Relaxed structures from a DFT study of the etch step (*N)2(*NH)Si(OH) + HCl(g) → (*N)2(*NH)SiCl + H2O(g) (HCl replacing OH) on β-Si3N4(0001) with 6.0 OH and 6.0 NH per nm²

They can include metastable forms, forms that only their symmetry keeps from distorting, and reference structures, such as a clean host or a free molecule. Many lattices were held, and may come from another functional. Learned potentials proposed many of the starting structures, and made any amorphous part.

A slab (1 Cl, 37 H, 60 N, 9 O and 45 Si atoms), relaxed in r2SCAN+rVV10 with the first 60 atoms held:
152
Lattice="13.1581 0 0 -6.5791 11.3953 0 0 0 25" pbc="T T F"
H 10.907 0.976 6
H 6.859 1.361 6
H 1.971 1.461 6
H 4.328 4.775 6
H 0.28 5.159 6
H 8.55 5.26 6
H -2.251 8.573 6
H 6.859 8.958 6
H 1.971 9.058 6
H 4.546 1.866 6.36
H -0.657 2.727 6.36
H 9.269 3.005 6.359
H -2.033 5.664 6.36
H 5.922 6.525 6.36
H 2.689 6.803 6.359
H 4.546 9.463 6.36
H -0.657 10.323 6.36
H -3.89 10.602 6.359
N 8.772 0 7.197
Si 10.487 0.212 7.197
Si 7.731 1.379 7.197
Si 1.52 2.207 7.197
N -0.203 2.392 7.197
N 4.609 2.426 7.197
N 8.752 2.779 7.197
N 2.193 3.798 7.197
Si 3.908 4.011 7.197
Si 1.152 5.177 7.197
Si 8.099 6.006 7.197
N -1.97 6.225 7.197
N 6.376 6.191 7.197
N 2.173 6.577 7.197
N -4.386 7.597 7.197
Si -2.672 7.809 7.197
Si 7.731 8.975 7.197
Si 1.52 9.804 7.197
N -0.203 9.989 7.197
N 4.609 10.023 7.197
N -4.406 10.375 7.197
N 4.386 0 8.649
N 10.985 1.02 8.649
N 1.97 1.372 8.649
N 6.783 1.406 8.649
Si 5.059 1.591 8.649
Si -1.152 2.42 8.649
Si 9.251 3.586 8.649
N -2.193 3.799 8.649
N 4.406 4.818 8.649
N 0.203 5.205 8.649
N 8.549 5.171 8.649
Si -1.52 5.389 8.649
Si 5.427 6.218 8.649
Si 2.672 7.384 8.649
N 4.386 7.597 8.649
N -2.173 8.617 8.649
N 1.97 8.969 8.649
N 6.782 9.003 8.649
Si 5.059 9.188 8.649
Si -1.152 10.017 8.649
Si -3.908 11.183 8.649
N 8.771 -0.001 10.122
Si 10.492 0.195 10.097
Si 7.74 1.39 10.099
Si 1.509 2.208 10.103
N -0.217 2.389 10.099
N 4.614 2.409 10.101
N 8.766 2.788 10.093
N 2.193 3.798 10.118
Si 3.914 3.997 10.096
Si 1.163 5.192 10.096
Si 8.082 6.009 10.096
N -1.967 6.209 10.094
N 6.356 6.193 10.099
N 2.187 6.592 10.101
N -4.386 7.597 10.116
Si -2.667 7.797 10.099
Si 7.738 8.986 10.098
Si 1.501 9.806 10.099
N -0.223 9.993 10.1
N 4.615 10.004 10.1
N -4.403 10.394 10.099
N 10.994 0.991 11.549
Si 9.252 3.608 11.546
N 4.416 4.79 11.548
N 0.22 5.235 11.544
N 8.516 5.168 11.543
N 6.796 9.002 11.544
N 4.384 0.002 11.644
N 1.949 1.381 11.577
N 6.804 1.435 11.557
Si 5.081 1.582 11.561
Si -1.173 2.404 11.551
N -2.189 3.801 11.636
Si -1.501 5.388 11.553
Si 5.413 6.203 11.563
Si 2.663 7.411 11.564
N -2.166 8.586 11.553
N 1.943 8.981 11.553
Si 5.081 9.181 11.563
Si -1.171 9.999 11.565
Si -3.914 11.191 11.568
N 4.383 7.595 11.663
N 8.795 2.733 12.948
N -4.403 10.298 12.928
Si 10.47 0.218 13.018
Si 7.751 1.378 13.014
Si 1.507 2.245 13.008
N -0.185 2.439 12.96
N 4.574 2.443 12.97
Si 3.891 4.018 13.012
Si 1.146 5.173 13.01
Si 8.108 5.999 13.015
N -2.019 6.23 12.958
N 6.403 6.202 12.973
N 2.174 6.543 12.971
Si -2.699 7.809 13.018
Si 7.736 8.945 13.01
Si 1.521 9.823 13.02
N -0.174 10.015 12.96
N 4.566 10.04 12.965
N 2.19 3.812 13.12
N 8.763 7.574 13.138
N 8.769 0.006 13.158
H 9.566 2.646 13.61
H -0.501 3.143 13.629
H -2.488 5.607 13.617
H 2.944 6.448 13.635
H 6.112 6.932 13.627
H 4.119 9.418 13.639
H 4.198 1.805 13.674
H -3.809 10.445 13.739
H -0.579 10.599 13.7
H 6.069 2.099 14.183
H 8.452 4.209 14.228
H 5.256 5.206 14.237
H -0.571 5.754 14.231
O 10.93 1.083 14.326
H 11.858 1.364 14.275
O 6.807 1.481 14.346
O 4.343 4.88 14.322
O 0.167 5.124 14.314
O 8.629 5.161 14.316
H 1.851 8.045 14.252
O 6.76 8.898 14.32
H -1.342 8.974 14.29
O 2.041 8.995 14.33
H 6.066 9.575 14.282
O -2.235 8.605 14.36
Cl 1.973 1.325 14.794
O -1.666 11.231 15.242
H 5.678 0.336 15.558
H -1.953 10.647 15.952

A slab (1 Cl, 37 H, 60 N, 9 O and 45 Si atoms), relaxed in r2SCAN+rVV10 with the first 60 atoms held:
152
Lattice="13.1581 0 0 -6.5791 11.3953 0 0 0 25" pbc="T T F"
H 10.907 0.976 6
H 6.859 1.361 6
H 1.971 1.461 6
H 4.328 4.775 6
H 0.28 5.159 6
H 8.55 5.26 6
H -2.251 8.573 6
H 6.859 8.958 6
H 1.971 9.058 6
H 4.546 1.866 6.36
H -0.657 2.727 6.36
H 9.269 3.005 6.359
H -2.033 5.664 6.36
H 5.922 6.525 6.36
H 2.689 6.803 6.359
H 4.546 9.463 6.36
H -0.657 10.323 6.36
H -3.89 10.602 6.359
N 8.772 0 7.197
Si 10.487 0.212 7.197
Si 7.731 1.379 7.197
Si 1.52 2.207 7.197
N -0.203 2.392 7.197
N 4.609 2.426 7.197
N 8.752 2.779 7.197
N 2.193 3.798 7.197
Si 3.908 4.011 7.197
Si 1.152 5.177 7.197
Si 8.099 6.006 7.197
N -1.97 6.225 7.197
N 6.376 6.191 7.197
N 2.173 6.577 7.197
N -4.386 7.597 7.197
Si -2.672 7.809 7.197
Si 7.731 8.975 7.197
Si 1.52 9.804 7.197
N -0.203 9.989 7.197
N 4.609 10.023 7.197
N -4.406 10.375 7.197
N 4.386 0 8.649
N 10.985 1.02 8.649
N 1.97 1.372 8.649
N 6.783 1.406 8.649
Si 5.059 1.591 8.649
Si -1.152 2.42 8.649
Si 9.251 3.586 8.649
N -2.193 3.799 8.649
N 4.406 4.818 8.649
N 0.203 5.205 8.649
N 8.549 5.171 8.649
Si -1.52 5.389 8.649
Si 5.427 6.218 8.649
Si 2.672 7.384 8.649
N 4.386 7.597 8.649
N -2.173 8.617 8.649
N 1.97 8.969 8.649
N 6.782 9.003 8.649
Si 5.059 9.188 8.649
Si -1.152 10.017 8.649
Si -3.908 11.183 8.649
Si 10.486 0.204 10.098
Si 7.74 1.39 10.096
Si 1.503 2.211 10.093
N -0.221 2.392 10.1
N 4.61 2.409 10.097
N 8.761 2.794 10.098
N 2.192 3.799 10.123
Si 3.913 3.998 10.097
Si 1.162 5.193 10.1
Si 8.086 6.007 10.096
N -1.962 6.206 10.101
N 6.361 6.197 10.097
N 2.192 6.589 10.1
N -4.383 7.595 10.121
Si -2.662 7.793 10.097
Si 7.739 8.981 10.099
Si 1.506 9.805 10.099
N -0.22 9.993 10.097
N 4.62 10.013 10.102
N -4.394 10.384 10.099
N 2.188 11.394 10.108
N 10.956 1.02 11.541
N 1.957 1.375 11.539
N 6.796 1.434 11.543
N 4.419 4.795 11.547
N 8.526 5.176 11.546
N -2.16 8.593 11.547
N 1.945 8.97 11.547
Si 5.08 1.588 11.558
Si -1.171 2.4 11.563
Si 9.246 3.602 11.563
N 0.225 5.227 11.551
Si -1.494 5.38 11.565
Si 5.414 6.21 11.557
Si 2.672 7.406 11.567
N 6.804 9.013 11.56
Si 5.077 9.203 11.574
Si -1.155 10.001 11.563
Si -3.905 11.2 11.553
N -2.193 3.8 11.66
N 4.394 7.605 11.662
N -2.189 11.393 11.661
N -0.155 2.403 12.938
N 4.602 10.098 12.943
Si 10.466 0.237 13.019
Si 7.728 1.362 13.009
Si 1.531 2.227 12.987
N 4.565 2.445 12.962
N 8.747 2.745 12.973
Si 3.895 4.024 13.015
Si 1.151 5.155 13.023
Si 8.122 6.018 13.007
N -2.004 6.24 12.97
N 6.417 6.221 12.961
N 2.186 6.523 12.963
Si -2.673 7.814 13.01
Si 7.738 8.959 13.007
Si 1.552 9.814 13.018
N -0.161 10.013 12.967
N -4.387 10.339 12.983
N 8.762 0.006 13.108
N -4.373 7.602 13.142
N 2.199 3.795 13.157
H 4.117 1.821 13.633
H 9.519 2.645 13.636
H -2.46 5.618 13.639
H 2.943 6.458 13.644
H 6.097 6.936 13.614
H -3.576 10.184 13.588
H -0.457 10.739 13.623
H -0.548 2.924 13.718
H 4.576 9.552 13.798
H 1.93 0.371 14.059
H 6.026 1.971 14.244
H 8.456 4.243 14.24
H 5.286 5.196 14.221
H -1.312 9.021 14.226
O 10.806 1.131 14.336
O 2.039 1.329 14.283
O 6.743 1.319 14.312
O 4.37 4.884 14.318
O 0.19 5.128 14.338
O 8.635 5.197 14.322
H -0.536 5.769 14.278
H 1.843 8.048 14.279
O -2.227 8.697 14.312
O 6.718 8.926 14.301
O 2.04 8.995 14.338
H 11.673 1.119 14.768
H 7.143 8.705 15.137
H 1.014 1.459 15.602
Cl 0.018 1.443 16.475

A slab (1 Cl, 37 H, 60 N, 9 O and 45 Si atoms), relaxed in r2SCAN+rVV10 with the first 60 atoms held:
152
Lattice="13.1581 0 0 -6.5791 11.3953 0 0 0 25" pbc="T T F"
H 10.907 0.976 6
H 6.859 1.361 6
H 1.971 1.461 6
H 4.328 4.775 6
H 0.28 5.159 6
H 8.55 5.26 6
H -2.251 8.573 6
H 6.859 8.958 6
H 1.971 9.058 6
H 4.546 1.866 6.36
H -0.657 2.727 6.36
H 9.269 3.005 6.359
H -2.033 5.664 6.36
H 5.922 6.525 6.36
H 2.689 6.803 6.359
H 4.546 9.463 6.36
H -0.657 10.323 6.36
H -3.89 10.602 6.359
N 8.772 0 7.197
Si 10.487 0.212 7.197
Si 7.731 1.379 7.197
Si 1.52 2.207 7.197
N -0.203 2.392 7.197
N 4.609 2.426 7.197
N 8.752 2.779 7.197
N 2.193 3.798 7.197
Si 3.908 4.011 7.197
Si 1.152 5.177 7.197
Si 8.099 6.006 7.197
N -1.97 6.225 7.197
N 6.376 6.191 7.197
N 2.173 6.577 7.197
N -4.386 7.597 7.197
Si -2.672 7.809 7.197
Si 7.731 8.975 7.197
Si 1.52 9.804 7.197
N -0.203 9.989 7.197
N 4.609 10.023 7.197
N -4.406 10.375 7.197
N 4.386 0 8.649
N 10.985 1.02 8.649
N 1.97 1.372 8.649
N 6.783 1.406 8.649
Si 5.059 1.591 8.649
Si -1.152 2.42 8.649
Si 9.251 3.586 8.649
N -2.193 3.799 8.649
N 4.406 4.818 8.649
N 0.203 5.205 8.649
N 8.549 5.171 8.649
Si -1.52 5.389 8.649
Si 5.427 6.218 8.649
Si 2.672 7.384 8.649
N 4.386 7.597 8.649
N -2.173 8.617 8.649
N 1.97 8.969 8.649
N 6.782 9.003 8.649
Si 5.059 9.188 8.649
Si -1.152 10.017 8.649
Si -3.908 11.183 8.649
Si 10.486 0.198 10.095
Si 7.741 1.389 10.094
Si 1.508 2.213 10.094
N -0.218 2.388 10.102
N 4.609 2.411 10.095
N 8.765 2.789 10.097
N 2.192 3.803 10.122
Si 3.913 4.001 10.094
Si 1.16 5.195 10.099
Si 8.086 6.008 10.096
N -1.964 6.204 10.101
N 6.36 6.197 10.098
N 2.191 6.59 10.101
N -4.383 7.595 10.11
Si -2.664 7.793 10.098
Si 7.74 8.981 10.097
Si 1.5 9.806 10.097
N -0.225 9.997 10.101
N 4.619 10.01 10.102
N -4.401 10.392 10.104
N 2.188 11.393 10.108
N 10.963 1.009 11.542
N 6.793 1.428 11.539
Si 5.076 1.583 11.55
N 4.418 4.805 11.541
N 8.524 5.169 11.543
N -2.165 8.592 11.546
N 1.939 8.972 11.545
N 6.8 8.996 11.545
N 1.976 1.392 11.551
Si -1.169 2.393 11.564
Si 9.246 3.6 11.561
N 0.221 5.228 11.551
Si -1.502 5.383 11.567
Si 5.419 6.218 11.561
Si 2.67 7.41 11.564
Si 5.086 9.2 11.574
Si -1.169 10 11.566
Si -3.923 11.193 11.574
N 4.379 -0.001 11.67
N -2.19 3.794 11.666
N 4.389 7.608 11.67
N -0.149 2.38 12.945
Si 10.454 0.233 13.011
Si 7.723 1.358 13.004
Si 1.534 2.245 12.975
N 4.571 2.455 12.951
N 8.746 2.736 12.966
Si 3.9 4.035 13.001
Si 1.144 5.171 13.019
Si 8.119 6.012 13.008
N -2.005 6.245 12.971
N 6.412 6.208 12.971
N 2.177 6.539 12.967
Si -2.69 7.823 13.016
Si 7.728 8.948 13.014
Si 1.536 9.812 13.011
N -0.171 10.006 12.969
N 4.593 10.084 12.961
N -4.462 10.349 12.963
N 8.754 0 13.107
N 2.201 3.816 13.148
N -4.382 7.588 13.111
H 4.151 1.811 13.617
H 9.509 2.651 13.639
H -2.474 5.626 13.634
H 2.941 6.46 13.639
H 6.11 6.923 13.635
H -0.478 10.714 13.637
H -0.561 2.886 13.725
H 4.297 9.468 13.715
H -3.829 10.445 13.753
H 6.044 1.996 14.244
H 8.45 4.235 14.238
H 5.274 5.199 14.239
O 10.814 1.145 14.317
O 6.743 1.325 14.313
O 4.36 4.873 14.325
O 0.186 5.129 14.337
O 8.643 5.185 14.315
H -0.556 5.753 14.263
H 1.858 8.049 14.264
O -2.236 8.675 14.329
O 6.774 8.81 14.332
H -1.318 8.985 14.257
O 2.054 8.998 14.327
O 2.066 1.445 14.363
H 6.394 9.624 14.686
H 11.639 0.964 14.791
H 2.313 2.104 15.027
H 0.996 0.602 15.23
Cl 0.091 0.127 16.095

A slab (1 Cl, 37 H, 60 N, 9 O and 45 Si atoms), relaxed in r2SCAN+rVV10 with the first 60 atoms held:
152
Lattice="13.1581 0 0 -6.5791 11.3953 0 0 0 25" pbc="T T F"
H 10.907 0.976 6
H 6.859 1.361 6
H 1.971 1.461 6
H 4.328 4.775 6
H 0.28 5.159 6
H 8.55 5.26 6
H -2.251 8.573 6
H 6.859 8.958 6
H 1.971 9.058 6
H 4.546 1.866 6.36
H -0.657 2.727 6.36
H 9.269 3.005 6.359
H -2.033 5.664 6.36
H 5.922 6.525 6.36
H 2.689 6.803 6.359
H 4.546 9.463 6.36
H -0.657 10.323 6.36
H -3.89 10.602 6.359
N 8.772 0 7.197
Si 10.487 0.212 7.197
Si 7.731 1.379 7.197
Si 1.52 2.207 7.197
N -0.203 2.392 7.197
N 4.609 2.426 7.197
N 8.752 2.779 7.197
N 2.193 3.798 7.197
Si 3.908 4.011 7.197
Si 1.152 5.177 7.197
Si 8.099 6.006 7.197
N -1.97 6.225 7.197
N 6.376 6.191 7.197
N 2.173 6.577 7.197
N -4.386 7.597 7.197
Si -2.672 7.809 7.197
Si 7.731 8.975 7.197
Si 1.52 9.804 7.197
N -0.203 9.989 7.197
N 4.609 10.023 7.197
N -4.406 10.375 7.197
N 4.386 0 8.649
N 10.985 1.02 8.649
N 1.97 1.372 8.649
N 6.783 1.406 8.649
Si 5.059 1.591 8.649
Si -1.152 2.42 8.649
Si 9.251 3.586 8.649
N -2.193 3.799 8.649
N 4.406 4.818 8.649
N 0.203 5.205 8.649
N 8.549 5.171 8.649
Si -1.52 5.389 8.649
Si 5.427 6.218 8.649
Si 2.672 7.384 8.649
N 4.386 7.597 8.649
N -2.173 8.617 8.649
N 1.97 8.969 8.649
N 6.782 9.003 8.649
Si 5.059 9.188 8.649
Si -1.152 10.017 8.649
Si -3.908 11.183 8.649
N 8.77 -0.001 10.109
Si 10.489 0.2 10.098
Si 7.741 1.39 10.095
Si 1.504 2.211 10.093
N -0.221 2.392 10.1
N 4.613 2.41 10.098
N 8.763 2.792 10.098
N 2.193 3.799 10.123
Si 3.913 3.999 10.098
Si 1.16 5.191 10.1
Si 8.084 6.008 10.097
N -1.965 6.205 10.101
N 6.358 6.2 10.1
N 2.191 6.588 10.099
N -4.386 7.597 10.118
Si -2.665 7.793 10.097
Si 7.739 8.986 10.098
Si 1.505 9.806 10.095
N -0.22 9.992 10.098
N 4.616 10.008 10.103
N -4.39 10.385 10.098
N 10.978 1.001 11.548
N 1.96 1.376 11.539
N 6.797 1.429 11.542
N 4.417 4.798 11.549
N 8.522 5.176 11.547
N -2.164 8.592 11.546
N 1.944 8.969 11.543
Si 5.081 1.589 11.559
Si -1.167 2.4 11.566
Si 9.243 3.604 11.563
N 0.221 5.226 11.551
Si -1.499 5.38 11.566
Si 5.415 6.211 11.565
Si 2.668 7.401 11.564
N 6.803 9.035 11.553
Si 5.081 9.198 11.574
Si -1.16 9.998 11.562
Si -3.904 11.199 11.553
N 10.963 3.796 11.661
N 4.389 7.607 11.671
N -2.187 11.394 11.66
N -0.151 2.4 12.939
Si 10.465 0.238 13.021
Si 7.73 1.357 13.007
Si 1.535 2.226 12.988
N 4.572 2.448 12.963
N 8.746 2.738 12.968
Si 3.896 4.025 13.017
Si 1.146 5.152 13.023
Si 8.119 6.021 13.012
N -2.01 6.241 12.968
N 6.416 6.223 12.968
N 2.18 6.525 12.965
Si -2.683 7.814 13.012
Si 7.735 8.961 13.018
Si 1.538 9.813 13.006
N -0.168 10.006 12.97
N 4.59 10.066 12.989
N -4.39 10.343 12.981
N -4.382 7.603 13.133
N 2.185 11.392 13.103
N 2.2 3.795 13.154
H 4.13 1.826 13.64
H 9.51 2.654 13.641
H -2.465 5.62 13.64
H 2.944 6.441 13.636
H 6.11 6.934 13.635
H -3.589 10.19 13.601
H -0.466 10.727 13.63
H -0.551 2.903 13.727
H 4.122 9.444 13.65
H 1.949 0.368 14.05
H 5.273 5.201 14.249
H -1.315 9.003 14.241
O 10.804 1.147 14.325
O 2.041 1.327 14.283
O 6.753 1.303 14.315
H 6.044 1.964 14.269
H 8.45 4.247 14.254
O 4.356 4.888 14.322
O 0.186 5.125 14.337
O 8.646 5.197 14.318
H -0.54 5.766 14.281
H 1.875 8.044 14.258
O -2.235 8.695 14.312
O 6.767 8.912 14.328
O 2.074 8.993 14.312
H 6.055 9.571 14.293
H 11.64 1.099 14.816
H 0.989 1.344 15.582
Cl -0.014 1.201 16.437

A slab (1 Cl, 35 H, 60 N, 8 O and 45 Si atoms), relaxed in r2SCAN+rVV10 with the first 60 atoms held:
149
Lattice="13.1581 0 0 -6.5791 11.3953 0 0 0 25" pbc="T T F"
H 10.907 0.976 6
H 6.859 1.361 6
H 1.971 1.461 6
H 4.328 4.775 6
H 0.28 5.159 6
H 8.55 5.26 6
H -2.251 8.573 6
H 6.859 8.958 6
H 1.971 9.058 6
H 4.546 1.866 6.36
H -0.657 2.727 6.36
H 9.269 3.005 6.359
H -2.033 5.664 6.36
H 5.922 6.525 6.36
H 2.689 6.803 6.359
H 4.546 9.463 6.36
H -0.657 10.323 6.36
H -3.89 10.602 6.359
N 8.772 0 7.197
Si 10.487 0.212 7.197
Si 7.731 1.379 7.197
Si 1.52 2.207 7.197
N -0.203 2.392 7.197
N 4.609 2.426 7.197
N 8.752 2.779 7.197
N 2.193 3.798 7.197
Si 3.908 4.011 7.197
Si 1.152 5.177 7.197
Si 8.099 6.006 7.197
N -1.97 6.225 7.197
N 6.376 6.191 7.197
N 2.173 6.577 7.197
N -4.386 7.597 7.197
Si -2.672 7.809 7.197
Si 7.731 8.975 7.197
Si 1.52 9.804 7.197
N -0.203 9.989 7.197
N 4.609 10.023 7.197
N -4.406 10.375 7.197
N 4.386 0 8.649
N 10.985 1.02 8.649
N 1.97 1.372 8.649
N 6.783 1.406 8.649
Si 5.059 1.591 8.649
Si -1.152 2.42 8.649
Si 9.251 3.586 8.649
N -2.193 3.799 8.649
N 4.406 4.818 8.649
N 0.203 5.205 8.649
N 8.549 5.171 8.649
Si -1.52 5.389 8.649
Si 5.427 6.218 8.649
Si 2.672 7.384 8.649
N 4.386 7.597 8.649
N -2.173 8.617 8.649
N 1.97 8.969 8.649
N 6.782 9.003 8.649
Si 5.059 9.188 8.649
Si -1.152 10.017 8.649
Si -3.908 11.183 8.649
Si 10.491 0.196 10.096
Si 7.744 1.391 10.096
Si 1.511 2.209 10.1
N -0.215 2.39 10.099
N 4.615 2.41 10.099
N 8.769 2.79 10.099
N 2.196 3.798 10.12
Si 3.917 3.998 10.094
Si 1.159 5.186 10.098
Si 8.085 6.007 10.1
N -1.963 6.211 10.098
N 6.359 6.195 10.096
N 2.182 6.588 10.101
N -4.387 7.596 10.113
Si -2.668 7.8 10.099
Si 7.738 8.984 10.097
Si 1.5 9.807 10.097
N -0.223 9.996 10.1
N 4.611 10.004 10.098
N -4.404 10.396 10.098
N 2.193 11.394 10.118
N 10.995 0.992 11.547
N 6.805 1.426 11.547
N 4.42 4.8 11.541
N 8.52 5.171 11.549
N -2.189 8.613 11.54
N 1.94 8.973 11.548
N 6.791 9.002 11.538
N 1.959 1.382 11.57
Si 5.087 1.586 11.558
Si -1.173 2.405 11.552
Si 9.247 3.608 11.564
N 0.218 5.209 11.554
Si -1.509 5.398 11.568
Si 5.423 6.21 11.561
Si 2.663 7.407 11.561
Si 5.078 9.181 11.56
Si -1.173 10.002 11.564
Si -3.913 11.187 11.568
N 4.385 0.008 11.662
N -2.189 3.799 11.655
N 4.381 7.595 11.662
N -1.996 6.288 12.927
N -4.427 10.311 12.928
Si 10.47 0.217 13.013
Si 7.737 1.358 13.013
Si 1.524 2.244 12.995
N -0.171 2.423 12.961
N 4.589 2.46 12.96
N 8.762 2.73 12.964
Si 3.907 4.029 13.002
Si 1.15 5.168 12.999
Si 8.129 6.006 13.028
N 6.414 6.211 12.969
N 2.175 6.538 12.975
Si -2.699 7.832 13.017
Si 7.723 8.947 13.009
Si 1.531 9.815 13.014
N -0.168 10.016 12.962
N 4.567 10.04 12.962
N 2.206 3.812 13.121
N 8.763 7.592 13.139
N 2.194 11.393 13.143
H 9.525 2.658 13.638
H -0.504 3.124 13.622
H 2.963 6.431 13.618
H 6.12 6.939 13.623
H 4.116 9.418 13.634
H -0.495 10.696 13.648
H 4.201 1.834 13.664
H -3.824 10.421 13.737
H -1.992 5.759 13.792
H 5.257 5.231 14.227
H 1.86 8.031 14.225
O 10.932 1.081 14.322
O 6.765 1.325 14.327
H 11.862 1.35 14.266
H 6.077 2.007 14.284
H 8.414 4.226 14.262
O 4.345 4.897 14.315
O 0.135 5.111 14.298
O 8.601 5.174 14.344
O -2.245 8.674 14.338
H -1.311 8.929 14.303
O 6.743 8.901 14.316
O 2.052 8.98 14.318
H 6.046 9.574 14.267
Cl 2.029 1.33 14.79
H 0.569 4.886 15.127

A slab (1 Cl, 35 H, 60 N, 8 O and 45 Si atoms), relaxed in r2SCAN+rVV10 with the first 60 atoms held:
149
Lattice="13.1581 0 0 -6.5791 11.3953 0 0 0 25" pbc="T T F"
H 10.907 0.976 6
H 6.859 1.361 6
H 1.971 1.461 6
H 4.328 4.775 6
H 0.28 5.159 6
H 8.55 5.26 6
H -2.251 8.573 6
H 6.859 8.958 6
H 1.971 9.058 6
H 4.546 1.866 6.36
H -0.657 2.727 6.36
H 9.269 3.005 6.359
H -2.033 5.664 6.36
H 5.922 6.525 6.36
H 2.689 6.803 6.359
H 4.546 9.463 6.36
H -0.657 10.323 6.36
H -3.89 10.602 6.359
N 8.772 0 7.197
Si 10.487 0.212 7.197
Si 7.731 1.379 7.197
Si 1.52 2.207 7.197
N -0.203 2.392 7.197
N 4.609 2.426 7.197
N 8.752 2.779 7.197
N 2.193 3.798 7.197
Si 3.908 4.011 7.197
Si 1.152 5.177 7.197
Si 8.099 6.006 7.197
N -1.97 6.225 7.197
N 6.376 6.191 7.197
N 2.173 6.577 7.197
N -4.386 7.597 7.197
Si -2.672 7.809 7.197
Si 7.731 8.975 7.197
Si 1.52 9.804 7.197
N -0.203 9.989 7.197
N 4.609 10.023 7.197
N -4.406 10.375 7.197
N 4.386 0 8.649
N 10.985 1.02 8.649
N 1.97 1.372 8.649
N 6.783 1.406 8.649
Si 5.059 1.591 8.649
Si -1.152 2.42 8.649
Si 9.251 3.586 8.649
N -2.193 3.799 8.649
N 4.406 4.818 8.649
N 0.203 5.205 8.649
N 8.549 5.171 8.649
Si -1.52 5.389 8.649
Si 5.427 6.218 8.649
Si 2.672 7.384 8.649
N 4.386 7.597 8.649
N -2.173 8.617 8.649
N 1.97 8.969 8.649
N 6.782 9.003 8.649
Si 5.059 9.188 8.649
Si -1.152 10.017 8.649
Si -3.908 11.183 8.649
Si 10.492 0.196 10.097
Si 7.741 1.388 10.096
Si 1.509 2.209 10.102
N -0.218 2.392 10.102
N 4.611 2.41 10.098
N 8.767 2.788 10.097
N 2.192 3.799 10.119
Si 3.913 3.998 10.095
Si 1.16 5.191 10.097
Si 8.084 6.008 10.097
N -1.967 6.207 10.097
N 6.358 6.195 10.098
N 2.186 6.59 10.099
N -4.384 7.596 10.116
Si -2.664 7.796 10.099
Si 7.739 8.984 10.096
Si 1.502 9.806 10.098
N -0.223 9.996 10.1
N 4.614 10.005 10.099
N -4.4 10.393 10.098
N 2.193 11.394 10.119
N 10.994 0.993 11.548
N 6.801 1.428 11.546
N 4.414 4.798 11.542
N 0.216 5.231 11.545
N 8.517 5.168 11.546
N -2.162 8.59 11.549
N 1.94 8.974 11.548
N 6.794 8.997 11.539
N 1.953 1.38 11.572
Si 5.081 1.586 11.558
Si -1.171 2.404 11.559
Si 9.243 3.603 11.559
Si -1.506 5.39 11.562
Si 5.415 6.207 11.561
Si 2.663 7.406 11.562
Si 5.08 9.182 11.561
Si -1.169 10.002 11.566
Si -3.915 11.189 11.568
N 4.385 0.004 11.661
N -2.193 3.799 11.658
N 4.383 7.596 11.662
N -4.419 10.298 12.923
Si 10.469 0.218 13.015
Si 7.733 1.358 13.012
Si 1.519 2.243 13.004
N -0.175 2.426 12.968
N 4.576 2.458 12.958
N 8.763 2.729 12.963
Si 3.892 4.03 13.006
Si 1.145 5.171 13.01
Si 8.112 6.004 13.016
N -2.015 6.247 12.965
N 6.406 6.206 12.971
N 2.175 6.538 12.968
Si -2.698 7.827 13.02
Si 7.727 8.941 13.007
Si 1.534 9.815 13.016
N -0.168 10.017 12.967
N 4.571 10.043 12.962
N 8.772 0 13.139
N 2.192 3.812 13.118
N 8.766 7.58 13.137
H 9.533 2.64 13.628
H -0.49 3.13 13.638
H -2.483 5.626 13.628
H 2.943 6.446 13.636
H 6.11 6.929 13.63
H 4.13 9.421 13.641
H -0.485 10.713 13.643
H 4.183 1.833 13.659
H -3.832 10.428 13.74
H 8.447 4.222 14.247
H 5.254 5.211 14.241
O 10.917 1.085 14.324
O 6.756 1.33 14.32
H 11.846 1.363 14.287
H 6.054 1.998 14.259
O 4.337 4.892 14.317
O 0.171 5.114 14.318
O 8.637 5.173 14.319
H -0.559 5.752 14.256
H 1.861 8.043 14.263
O -2.237 8.671 14.334
O 6.754 8.888 14.319
H -1.316 8.97 14.276
O 2.058 8.992 14.324
H 6.067 9.572 14.295
Cl 2.039 1.314 14.78
